Relaxed structures from a DFT study of a Si vacancy near the interface of SiO2 on Si0.75Ge0.25(001) strained to Si

They can include metastable forms and reference structures, such as a clean host or a free molecule. Learned potentials proposed many of the starting structures, and made any amorphous part.

A periodic cell (Ge40H12O138Si225, charge +1, net moment 1 μB), relaxed in HSE06:
415
Lattice="10.8886 10.8886 0 -10.8886 10.8886 0 0.5327 0.1803 30.2467" pbc="T T T"
O 3.112 8.214 -0.001
O 0.497 10.581 0.117
O -7.993 8.139 0.184
O -2.545 13.593 0.27
O -2.484 2.895 0.378
Si 1.805 7.296 0.409
Si 4.155 9.339 0.62
Si -6.522 15.072 0.612
Si 1.707 17.965 0.616
Si -6.844 9.224 0.658
Si -9.518 12.039 0.672
Si 1.361 12.003 0.71
Si 4.431 15.035 0.653
Si -1.704 19.995 0.73
Si -1.833 9.121 0.83
Si -3.662 12.485 0.764
Si 7.363 12.562 0.766
Si -1.408 14.646 0.837
Si -3.37 18.243 0.762
Si -1.306 3.853 1.024
Si -3.131 7.178 1.249
Si 0.427 9.01 1.341
Si 2.77 5.53 1.807
Si 2.849 16.3 1.884
Si -5.208 8.091 2.005
Si 5.682 8.187 1.975
Si -7.993 10.836 1.984
Si 3.019 10.963 1.967
Si -5.253 13.695 2.028
Si -2.529 16.39 1.978
Si 0.127 19.084 1.956
Si 0.189 2.512 2.146
Si -2.666 10.887 2.143
Si 8.344 10.873 2.063
Si 0.114 13.44 2.113
Si 5.785 13.743 2.055
Si -2.081 5.487 2.612
Si 4.209 6.802 3.224
Si 1.483 4.108 3.257
Si -6.66 6.746 3.313
Si 1.535 9.694 3.302
Si -6.709 12.325 3.302
Si 4.326 12.373 3.337
Si 1.531 14.923 3.301
Si -9.389 9.517 3.353
Si -4.087 9.574 3.447
Si 6.919 9.574 3.402
Si -3.905 15.048 3.372
Si -1.16 17.692 3.366
Si -3.798 4.138 3.53
Si -1.265 12.189 3.493
Si 9.668 12.158 3.506
Ge -0.207 5.398 4.419
Si 2.814 8.157 4.578
Si 2.845 2.807 4.687
Si -8.005 8.149 4.68
Si 2.899 13.645 4.718
Ge 0.158 16.276 4.736
Ge -5.367 16.351 4.718
Si -2.559 19.076 4.706
Si -2.674 8.268 4.785
Ge 0.118 10.854 4.829
Ge 5.516 10.884 4.773
Ge -5.435 10.959 4.796
Si 8.305 13.531 4.84
Si -2.583 13.665 4.754
Ge 5.552 16.315 4.795
Ge 0.149 21.688 4.835
Ge 1.3 6.821 5.902
Si -1.259 4.05 6.129
Si 4.165 4.104 6.123
Si -6.747 9.512 6.144
Si 4.105 9.488 6.087
Ge -9.374 12.299 6.13
Ge -3.953 17.74 6.119
Ge 1.543 17.689 6.132
Ge -3.963 6.849 6.18
Si -1.294 9.518 6.186
Ge 6.912 12.218 6.22
Ge -3.973 12.322 6.154
Ge 1.52 12.295 6.15
Si -1.231 14.958 6.158
Si 4.195 14.955 6.18
Si -1.256 20.354 6.192
Si 2.735 5.468 7.399
Si 0.109 2.741 7.523
Si -2.593 5.415 7.509
Si -5.368 8.217 7.548
Si 0.073 8.152 7.485
Si 5.504 8.195 7.486
Si -8.056 10.887 7.526
Si -2.615 10.923 7.541
Si 2.836 10.863 7.514
Si 0.114 13.63 7.548
Si -5.363 13.676 7.526
Si -2.594 16.325 7.499
Si 0.122 19.023 7.527
Si 8.296 10.837 7.566
Si 5.546 13.622 7.557
Si 2.873 16.322 7.558
Si 1.491 4.081 8.85
Si 4.111 6.833 8.811
Si 1.459 9.496 8.844
Si -6.71 12.285 8.849
Si -1.258 6.791 8.857
Si -3.974 9.55 8.886
Si 6.889 9.504 8.886
Si -1.268 12.284 8.907
Si 4.17 12.256 8.864
Si 9.62 12.267 8.891
Si -3.954 14.983 8.874
Si 1.505 14.954 8.895
Si 6.943 14.962 8.89
Si -1.25 17.677 8.868
Si 4.189 17.727 8.917
Si 1.473 20.401 8.872
Si 2.865 2.752 10.238
Ge 0.104 5.412 10.248
Ge 5.513 5.453 10.218
Si -2.605 8.162 10.207
Si 2.821 8.196 10.247
Si -2.616 19.032 10.212
Ge -5.371 10.929 10.257
Ge 0.09 10.855 10.257
Ge 5.516 10.902 10.261
Ge 10.982 10.865 10.267
Si 2.868 13.614 10.265
Si 8.285 13.628 10.287
Si -2.612 13.651 10.285
Ge 0.105 16.297 10.265
Ge 5.568 16.326 10.278
Si 2.833 19.094 10.278
Si -1.3 9.474 11.623
Si 9.58 9.474 11.618
Ge -9.368 12.263 11.649
Si -1.245 4.068 11.68
Si 4.202 4.076 11.657
Ge -3.924 6.831 11.685
Ge 1.497 6.793 11.665
Ge 6.929 6.818 11.663
Si -6.733 9.578 11.663
Si 4.142 9.559 11.656
Ge 1.514 12.243 11.66
Ge -4.008 12.314 11.701
Ge 6.875 12.3 11.701
Si -1.25 14.959 11.69
Si 4.209 14.953 11.674
Ge 1.498 17.683 11.677
Si 0.137 2.72 13.02
Si 0.035 8.114 13
Si -5.35 8.241 12.98
Si 5.528 8.232 12.977
Si -2.669 10.82 12.971
Si 8.216 10.814 12.974
Si 0.131 13.601 13.024
Si 0.031 19.008 13
Si -2.564 5.429 13.079
Si 2.904 5.429 13.051
Si -8.042 10.91 13.113
Si 2.842 10.894 13.117
Si -5.376 13.686 13.145
Si -2.586 16.317 13.071
Si 2.906 16.313 13.058
Si 5.514 13.672 13.157
Si -1.289 12.176 14.235
Si 9.604 12.175 14.224
Si 1.413 9.434 14.313
Si 1.419 20.329 14.306
Si 1.543 4.05 14.381
Si 4.25 6.884 14.359
Si -4.022 9.527 14.407
Si 6.86 9.519 14.403
Si 1.544 14.929 14.383
Si 4.254 17.778 14.356
Si -1.26 6.803 14.478
Si -6.726 12.315 14.539
Si 4.157 12.301 14.547
Si -3.93 15.024 14.488
Si 6.964 15.023 14.483
Si -1.272 17.693 14.467
Si -0.005 10.756 15.581
Si 10.89 10.76 15.572
Si 2.801 8.159 15.699
Si -2.527 13.537 15.675
Si 8.368 13.534 15.667
Si 2.809 19.057 15.699
Ge 0.195 5.411 15.783
Ge -5.13 5.747 15.831
Ge 5.76 5.75 15.837
Si -2.643 8.213 15.791
Si 8.243 8.214 15.788
Ge 0.189 16.3 15.769
Si 3.006 2.977 15.926
Ge -5.32 10.924 15.88
Ge 5.565 10.909 15.885
Si 2.995 13.851 15.94
O 1.054 0.893 16.299
O 1.042 11.774 16.319
Si -0.826 3.622 16.945
Si -0.829 14.517 16.946
Si 4.193 4.604 17.072
Si 1.8 6.572 17.102
Si -6.921 9.623 17.1
Si 3.958 9.607 17.1
Si -1.496 9.755 17.073
Si 9.398 9.756 17.062
Si -3.604 12.06 17.13
Si 7.288 12.054 17.117
Si 4.19 15.488 17.065
Si 1.799 17.461 17.088
Si 0.797 2.021 17.433
O 2.302 2.637 17.424
Si 0.78 12.905 17.449
O 2.288 13.517 17.438
Ge -3.965 7.182 17.502
Ge 6.93 7.181 17.506
O 3.01 5.604 17.632
O -2.536 10.912 17.619
O 8.359 10.912 17.613
O 3.005 16.489 17.617
H 3.023 10.541 17.782
H -7.862 10.555 17.779
H -1.276 4.007 18.294
O -5.886 14.869 18.337
H -1.279 14.91 18.291
O 5.006 14.876 18.332
O 1.083 7.221 18.409
O -0.915 8.966 18.387
O -4.099 12.915 18.427
O 6.793 12.919 18.406
O 1.079 18.101 18.396
O -0.914 19.849 18.374
Si -5.536 8.591 18.635
Si 5.342 8.571 18.63
O 0.317 1.255 18.771
O 0.272 12.143 18.784
O -3.355 4.482 19.14
Si -0.269 7.686 19.149
Si -4.586 14.302 19.1
Si 6.308 14.302 19.087
O -3.359 15.369 19.144
Si -0.27 18.569 19.138
O -1.306 6.43 19.188
O -1.308 17.314 19.187
Si -2.881 6.027 19.381
Si -2.881 16.911 19.392
O -4.914 9.861 19.491
O 5.941 9.864 19.466
O 4.786 7.542 19.79
O -6.123 7.562 19.778
Si 0.051 1.266 20.358
Si 0.031 12.154 20.377
O 0.153 8.17 20.632
O -5.056 14.016 20.603
O 5.839 13.994 20.585
O 0.153 19.053 20.619
O 9.352 12.108 20.725
O -1.543 12.102 20.798
O 0.707 2.619 20.912
O 0.683 13.518 20.906
O -3.128 6.315 20.973
Si -5.206 10.417 20.99
Si 5.658 10.424 20.963
O -10.181 10.795 20.958
O 0.709 10.8 20.97
O -6.203 11.682 21.033
O 4.648 11.678 21.021
O -3.117 17.185 20.989
O -7.607 13.846 21.334
O 3.266 13.865 21.252
Si -6.299 7.688 21.387
Si 4.61 7.681 21.399
Si -6.139 13.23 21.497
Si 4.722 13.234 21.46
Si 0.062 9.456 21.605
O -3.819 10.909 21.636
O 7.053 10.938 21.567
O 1.621 15.872 21.638
Si 0.041 20.344 21.581
O 1.627 4.98 21.659
O 3.068 18.174 21.743
Si 1.797 3.36 21.832
O 3.09 7.271 21.757
O -5.918 9.209 21.809
O 4.976 9.211 21.802
O 9.352 9.736 21.828
Si 8.611 11.172 21.831
Si 1.796 14.254 21.801
O -1.509 9.731 21.896
Si -2.264 11.159 21.913
O -5.339 6.686 22.203
O 5.576 6.698 22.232
Si -3.851 6.11 22.412
Si -3.827 16.997 22.438
Si 2.371 6.082 22.577
Si 2.352 16.979 22.559
O -3.896 4.556 22.879
O -3.88 15.447 22.922
O 0.811 9.158 22.997
O -5.588 13.382 23.013
O 5.228 13.417 22.987
O 0.763 20.052 22.984
O 1.484 2.86 23.333
O 8.78 11.867 23.272
O 1.527 13.735 23.303
O 3.501 5.241 23.373
O -2.088 11.837 23.368
O 3.489 16.16 23.368
O -3.15 6.952 23.607
O -3.107 17.836 23.624
O 1.389 6.71 23.688
O 1.345 17.595 23.651
Si 6.215 14.382 23.83
Si -4.641 14.372 23.873
H 1.984 14.144 24.043
H 1.897 3.294 24.081
Si 0.685 8.074 24.18
Si 0.689 18.971 24.172
O -0.843 7.743 24.491
O -0.822 18.649 24.565
Si 8.131 12.109 24.719
O 7.221 13.443 24.669
O -3.611 13.464 24.734
Si -2.751 12.094 24.81
Si 3.954 5.135 24.906
Si -2.28 7.22 24.941
O -5.56 15.189 24.928
O 5.341 15.221 24.906
Si 3.935 16 24.897
Si -2.258 18.095 24.975
O 7.257 10.795 25.133
O -3.688 10.815 25.187
O 4.165 6.609 25.519
O 1.355 8.657 25.517
O 2.75 15.087 25.544
O 1.447 19.551 25.454
O 2.734 4.338 25.627
O 4.077 17.437 25.603
O -2.134 5.828 25.773
O 9.346 12.366 25.755
O -2.111 16.685 25.785
O 7.976 8.349 25.932
O -2.908 8.375 25.899
O -1.557 12.266 25.911
O -5.427 8.823 25.958
O 5.486 8.894 26.028
H -8.009 10.636 26.126
Si -3.989 9.553 26.163
Si 6.955 9.585 26.17
H 2.767 10.636 26.227
O 0.777 2.731 26.395
O 0.806 13.519 26.452
Si 4.608 7.676 26.649
Si -8.707 9.456 26.646
Si -6.325 7.663 26.668
Si 2.142 9.4 26.705
Si -0.708 2.262 26.881
Si 2.049 3.595 26.885
Si 2.071 14.442 26.855
Si -0.668 13.08 26.983
Si -1.881 5.214 27.248
O -1.507 3.63 27.262
O -7.621 8.411 27.285
O 3.274 8.368 27.263
O -1.452 14.472 27.302
Si -1.863 16.055 27.256
O -7.725 13.516 27.529
O 7.05 10.281 27.641
O 3.181 13.525 27.577
O 5.454 6.827 27.748
O -3.95 10.181 27.665
O -5.529 15.027 27.667
O 5.345 15.077 27.699
O 1.084 20.832 27.735
O -5.457 6.868 27.793
O 1.656 15.652 27.827
O -0.644 6.047 27.916
O 1.084 9.81 27.891
O -0.661 16.915 27.948
O 1.625 4.695 27.978
O -5.527 12.328 28.048
O 5.437 12.401 28.018
O -0.495 1.201 28.1
O -3.237 5.431 28.099
O -3.234 16.231 28.086
O -0.365 12.045 28.256
Si -6.304 13.726 28.258
Si 4.607 13.756 28.288
Si -4.819 16.334 28.33
Si -4.823 5.491 28.361
Si -4.707 11.114 28.745
Si 6.327 11.242 28.72
Si 0.618 5.611 28.835
Si 11.036 10.75 28.769
Si 0.625 16.415 28.799
Si 0.118 10.623 28.878
O 1.501 6.861 29.384
O 9.92 9.741 29.389
O -1.107 9.741 29.457
O 1.444 17.598 29.527
O -5.704 10.16 29.589
O 5.357 10.311 29.617
O 7.404 12.025 29.629
H -3.158 18.203 29.582
O -3.627 11.836 29.699
H 2.199 12.811 29.663
O -6.526 14.093 29.823
H 2.443 2.252 29.923
O 4.365 14.061 29.871
O 0.064 15.345 29.863
O -5.103 16.286 29.931
O 5.789 16.29 29.961
O 0.03 4.78 30.071
O -9.903 11.154 30.087
H -2.666 6.683 30.175

A periodic cell (Ge40H12O138Si225), relaxed in HSE06:
415
Lattice="10.8886 10.8886 0 -10.8886 10.8886 0 0.5327 0.1803 30.2467" pbc="T T T"
O 2.363 8.706 0
O -8.108 8.203 0.152
O -2.549 2.727 0.25
O -2.469 13.487 0.259
Si 3.736 9.468 0.549
H 2.221 13.684 0.519
Si -6.992 9.318 0.647
Si 1.625 18.014 0.624
Si 1.273 1.278 0.708
Si -4.248 6.566 0.725
Si 9.104 9.107 0.748
Si -6.428 14.962 0.717
Si -1.452 3.818 0.844
Si 7.377 7.388 0.758
Si -3.426 12.249 0.79
Si 1.469 12.452 0.81
Si 7.279 12.468 0.782
Si -1.454 14.653 0.844
Si 4.487 15.075 0.765
Si 2.769 5.411 1.715
Si 5.412 8.204 1.835
Si 2.796 16.338 1.885
Si -2.621 16.399 1.948
Si -2.672 5.424 2.048
Si -5.436 8.13 1.994
Si -0.351 8.76 1.984
Si -8.082 10.93 1.983
Si -5.081 13.517 2.039
Si 0.054 19.1 1.985
Si -2.225 10.579 2.084
Si 8.275 10.846 2.112
Si 2.788 10.994 2.062
Si 5.722 13.647 2.127
Si 0.074 2.646 2.156
Si -0.016 13.497 2.238
Si 4.115 6.713 3.168
Si -1.281 6.936 3.245
Si 1.599 4.069 3.256
Si -3.924 9.458 3.303
Si 6.76 9.528 3.324
Si -9.442 9.555 3.349
Si -6.655 12.282 3.306
Si 1.484 14.947 3.336
Si 1.404 9.592 3.367
Si 4.206 12.318 3.384
Si -3.907 15.008 3.394
Si -1.233 17.677 3.355
Si 4.116 17.667 3.37
Si -3.902 4.098 3.536
Si 9.617 12.192 3.489
Si -1.305 12.145 3.582
Ge 0.131 5.445 4.583
Si 2.833 8.143 4.595
Ge 5.498 5.469 4.686
Si 8.233 8.181 4.661
Ge -5.338 10.845 4.678
Si -8.021 13.622 4.707
Si 2.801 19.073 4.72
Si -2.561 2.711 4.841
Si -2.619 8.153 4.752
Ge 5.507 10.896 4.786
Si -2.604 13.647 4.803
Si 2.863 13.671 4.755
Ge 0.115 16.307 4.754
Ge 5.504 16.338 4.8
Ge 0.107 21.727 4.83
Ge 0.138 10.865 4.912
Si -1.195 4.106 6.114
Ge 1.484 6.822 6.068
Si -6.706 9.499 6.111
Si 4.117 9.482 6.094
Ge -3.988 12.256 6.145
Si -6.705 14.968 6.114
Ge -3.971 17.708 6.119
Si -1.32 20.364 6.14
Ge -3.962 6.824 6.193
Si -1.289 9.48 6.194
Ge -9.363 12.267 6.152
Ge 1.527 12.308 6.211
Ge 6.919 12.263 6.201
Si -1.232 14.942 6.18
Si 4.169 14.974 6.202
Ge 1.483 17.712 6.164
Si 0.128 2.749 7.52
Si -2.569 5.407 7.515
Si 2.841 5.439 7.49
Si 0.101 8.14 7.514
Si -5.364 8.198 7.543
Si 5.517 8.189 7.493
Si -8.031 10.857 7.517
Si -2.614 10.879 7.543
Si 2.855 10.854 7.534
Si -5.365 13.633 7.512
Si -2.596 16.318 7.506
Si 0.062 19.053 7.523
Si 8.286 10.86 7.551
Si 0.111 13.634 7.584
Si 5.539 13.635 7.559
Si 2.843 16.341 7.57
Si 1.512 4.07 8.872
Si -1.246 6.789 8.873
Si 4.172 6.828 8.866
Si -3.982 9.534 8.898
Si 1.469 9.499 8.867
Si 6.894 9.514 8.879
Si -6.717 12.273 8.855
Si -1.273 12.259 8.909
Si 4.18 12.258 8.875
Si 9.632 12.273 8.879
Si -3.951 14.953 8.862
Si 1.499 14.962 8.919
Si 6.956 14.957 8.889
Si -1.267 17.681 8.876
Si 4.184 17.727 8.919
Si 1.471 20.39 8.858
Si -2.603 8.155 10.216
Si 8.269 8.153 10.217
Ge -5.334 16.322 10.243
Ge 0.115 5.404 10.257
Si 2.837 8.191 10.261
Ge -5.375 10.921 10.261
Ge 0.098 10.854 10.27
Ge 5.527 10.905 10.267
Si -8.018 13.627 10.256
Si -2.61 13.635 10.283
Si 2.873 13.616 10.271
Si 8.295 13.622 10.287
Ge 0.098 16.31 10.274
Ge 5.574 16.325 10.271
Si 2.823 19.088 10.278
Ge 0.107 21.759 10.257
Si -1.297 9.472 11.628
Si 9.591 9.48 11.611
Si -1.239 4.063 11.683
Ge -3.923 6.827 11.689
Ge 1.506 6.79 11.671
Ge 6.95 6.815 11.677
Si -6.742 9.575 11.663
Si 4.151 9.562 11.662
Ge 1.518 12.247 11.667
Ge -9.366 12.256 11.661
Ge -4.01 12.309 11.702
Ge 6.89 12.296 11.706
Si -6.676 14.958 11.665
Si -1.252 14.955 11.686
Si 4.219 14.952 11.673
Ge 1.497 17.684 11.686
Si 0.14 2.716 13.028
Si 0.042 8.113 13.001
Si -5.354 8.239 12.978
Si 5.537 8.231 12.978
Si -2.667 10.82 12.971
Si 8.232 10.813 12.98
Si 0.132 13.604 13.023
Si 0.029 19.011 13.002
Si -2.56 5.424 13.08
Si 2.912 5.425 13.055
Si -8.042 10.905 13.121
Si 2.849 10.896 13.12
Si -2.573 16.314 13.081
Si 2.91 16.31 13.054
Si -5.371 13.682 13.152
Si 5.526 13.671 13.154
Si -1.288 12.178 14.234
Si 9.612 12.175 14.239
Si 1.416 9.437 14.312
Si 1.412 20.33 14.309
Si 1.548 4.048 14.383
Si 4.256 6.886 14.358
Si -4.023 9.53 14.401
Si 6.87 9.515 14.405
Si 1.546 14.931 14.378
Si 4.253 17.774 14.352
Si -1.253 6.801 14.475
Si -6.723 12.312 14.541
Si 4.168 12.303 14.542
Si -3.925 15.023 14.491
Si 6.971 15.02 14.486
Si -1.266 17.694 14.475
Si 0.002 10.764 15.578
Si 10.893 10.758 15.589
Si 2.806 8.161 15.694
Si -2.523 13.537 15.678
Si 8.372 13.534 15.678
Si 2.799 19.048 15.687
Ge 0.199 5.41 15.783
Ge -5.125 5.749 15.823
Ge 5.768 5.755 15.834
Si -2.635 8.221 15.776
Si 8.243 8.208 15.8
Ge 0.196 16.299 15.77
Si 3.011 2.976 15.925
Ge -5.317 10.924 15.881
Ge 5.573 10.909 15.881
Si 3.008 13.86 15.922
O 1.058 0.873 16.337
O 1.051 11.782 16.314
Si -0.816 3.619 16.95
Si -0.825 14.519 16.947
Si 4.199 4.608 17.059
Si 1.808 6.573 17.095
Si -6.934 9.618 17.073
Si 3.96 9.613 17.092
Si -1.491 9.761 17.063
Si 9.397 9.75 17.072
Si 7.29 12.05 17.123
Si -3.601 12.061 17.135
Si 4.195 15.493 17.057
Si 1.8 17.457 17.089
Si 0.808 2.024 17.448
O 2.313 2.638 17.426
Si 0.799 12.919 17.439
O 2.306 13.529 17.424
Ge -3.958 7.189 17.477
Ge 6.924 7.18 17.52
O 3.016 5.604 17.627
O -2.53 10.913 17.622
O 8.36 10.908 17.624
O 3.012 16.492 17.618
H -7.864 10.541 17.775
H 3.025 10.547 17.774
H -1.255 4.001 18.303
O -5.873 14.874 18.321
H -1.275 14.912 18.293
O 5.004 14.867 18.324
O 1.096 7.225 18.403
O -0.907 8.966 18.374
O -4.087 12.921 18.435
O 6.788 12.909 18.415
O 1.075 18.091 18.398
O -0.912 19.848 18.387
Si -5.547 8.585 18.592
Si 5.326 8.572 18.631
O 0.336 1.291 18.807
O 0.326 12.168 18.787
O -3.351 4.482 19.103
O -1.297 6.423 19.149
Si -0.264 7.682 19.13
Si -4.584 14.309 19.101
Si 6.31 14.303 19.076
Si -0.267 18.566 19.147
O -3.357 15.375 19.173
O -1.312 17.319 19.213
Si -2.875 6.027 19.339
O -4.96 9.88 19.434
Si -2.888 16.922 19.416
O 5.929 9.859 19.474
O -6.117 7.557 19.745
O 4.742 7.552 19.786
Si 0.042 1.268 20.386
Si 0.047 12.16 20.37
O 0.142 8.157 20.62
O -5.084 14.025 20.593
O 5.853 14.02 20.584
O 0.175 19.052 20.623
O -1.543 12.108 20.725
O 9.337 12.072 20.723
O -3.12 6.315 20.93
Si -5.249 10.439 20.93
O 0.658 2.616 20.994
Si 5.648 10.416 20.972
O -10.176 10.796 20.972
O 0.697 10.791 20.957
O -6.251 11.699 20.997
O 4.677 11.699 21.034
O 0.695 13.505 20.954
O -3.132 17.213 21.011
O -7.647 13.866 21.319
O 3.285 13.872 21.271
Si -6.294 7.698 21.35
Si 4.566 7.687 21.394
O -3.849 10.934 21.539
Si -6.18 13.244 21.475
Si 4.749 13.254 21.469
Si 0.029 9.45 21.579
O 7.056 10.88 21.59
Si 0.063 20.337 21.592
O 1.58 4.978 21.728
O 1.637 15.861 21.706
O 3.081 18.16 21.71
O 3.054 7.261 21.764
O -5.944 9.229 21.76
O 4.922 9.22 21.797
O -1.551 9.73 21.817
Si 8.612 11.137 21.84
Si -2.294 11.165 21.819
Si 1.817 14.24 21.841
Si 1.773 3.359 21.883
O 9.372 9.712 21.851
O -5.314 6.725 22.175
O 5.539 6.711 22.223
Si -3.828 6.143 22.376
Si -3.863 17.025 22.452
Si 2.346 6.088 22.62
Si 2.403 16.982 22.58
O -3.875 4.601 22.882
O -3.922 15.471 22.918
O 0.75 9.166 22.984
O -5.635 13.394 22.991
O 5.27 13.445 22.991
O 0.805 20.045 22.985
O -2.141 11.847 23.264
O 8.782 11.846 23.272
O 1.581 13.706 23.342
O 1.522 2.839 23.39
O 3.475 5.249 23.416
O 3.577 16.195 23.369
O -3.102 7.022 23.528
O 1.382 6.747 23.728
O 1.452 17.618 23.707
O -3.181 17.874 23.656
Si 6.258 14.411 23.833
Si -4.679 14.378 23.851
H 1.924 3.286 24.137
H 2.003 14.143 24.086
Si 0.683 8.12 24.205
Si 0.7 18.964 24.172
O -0.818 18.565 24.435
O -0.83 7.769 24.573
Si -2.745 12.121 24.724
Si 8.178 12.132 24.729
O -3.643 13.461 24.678
O 7.275 13.472 24.659
Si 3.944 5.122 24.946
Si -2.293 7.24 24.907
O -5.581 15.162 24.939
O 5.387 15.232 24.928
Si 3.999 16.045 24.906
Si -2.251 18.115 24.962
O -3.634 10.833 25.187
O 7.306 10.842 25.212
H 3.376 10.315 25.335
O 1.384 8.763 25.496
O 1.339 19.572 25.505
O 4.189 6.583 25.56
O 2.793 15.181 25.558
O 4.171 17.475 25.624
O 2.731 4.342 25.686
O -2.227 5.801 25.672
O -1.483 12.382 25.696
O 9.436 12.409 25.706
O -2.133 16.712 25.778
O -2.959 8.358 25.882
O 8.13 8.426 25.945
O 5.632 8.77 25.938
O -5.449 8.901 25.962
H -8.083 10.658 26.103
Si -3.981 9.585 26.16
Si 7.013 9.58 26.192
Si 2.518 9.605 26.288
O 0.854 13.64 26.395
O 0.75 2.879 26.568
Si -6.329 7.743 26.68
Si 4.681 7.662 26.653
Si -8.77 9.49 26.662
Si -0.636 13.134 26.837
Si -0.731 2.305 26.912
Si 2.097 14.549 26.868
Si 2.063 3.71 27.015
Si -1.896 5.222 27.144
O 3.394 8.515 27.149
O -1.642 3.624 27.227
O -1.456 14.489 27.226
Si -1.892 16.06 27.241
O -7.657 8.446 27.267
O 1.849 10.72 27.251
O -7.752 13.572 27.646
O 3.236 13.688 27.621
O -0.625 6.041 27.707
O -3.946 10.169 27.672
O 6.921 10.226 27.687
O -5.566 15.033 27.71
O 5.415 15.225 27.709
O 5.439 6.826 27.824
O 1.644 15.741 27.837
O 1.062 20.878 27.78
O -5.468 6.989 27.867
O 1.724 4.912 28.047
O -0.379 11.994 27.979
O 5.481 12.484 27.951
O -0.708 16.92 27.962
O -3.188 5.56 28.073
O 10.317 12.102 28.105
O -5.491 12.33 28.054
O -3.258 16.213 28.071
Si 4.699 13.858 28.249
Si -4.753 5.628 28.337
Si -6.29 13.714 28.326
Si -4.831 16.316 28.396
Si 0.882 11.089 28.495
Si 6.151 11.206 28.722
Si 0.538 5.726 28.799
Si 10.991 10.792 28.806
Si -4.699 11.1 28.766
Si 0.574 16.434 28.821
O 0.514 9.664 29.178
O 1.061 7.104 29.438
O 9.889 9.768 29.419
O 5.012 10.37 29.512
O 1.357 17.64 29.549
O -5.75 10.166 29.577
O 1.622 11.987 29.604
H -3.162 18.205 29.557
O -3.58 11.716 29.741
O 7.21 11.862 29.737
H -3.1 7.4 29.793
O 4.648 14.206 29.825
O -0.13 4.728 29.871
O -6.439 13.989 29.903
O 0.049 15.34 29.877
H 2.376 2.377 29.97
O -5.043 16.204 29.997
O -4.85 5.582 30.071
Si 1.279 8.563 30.137
O -9.956 11.251 30.104
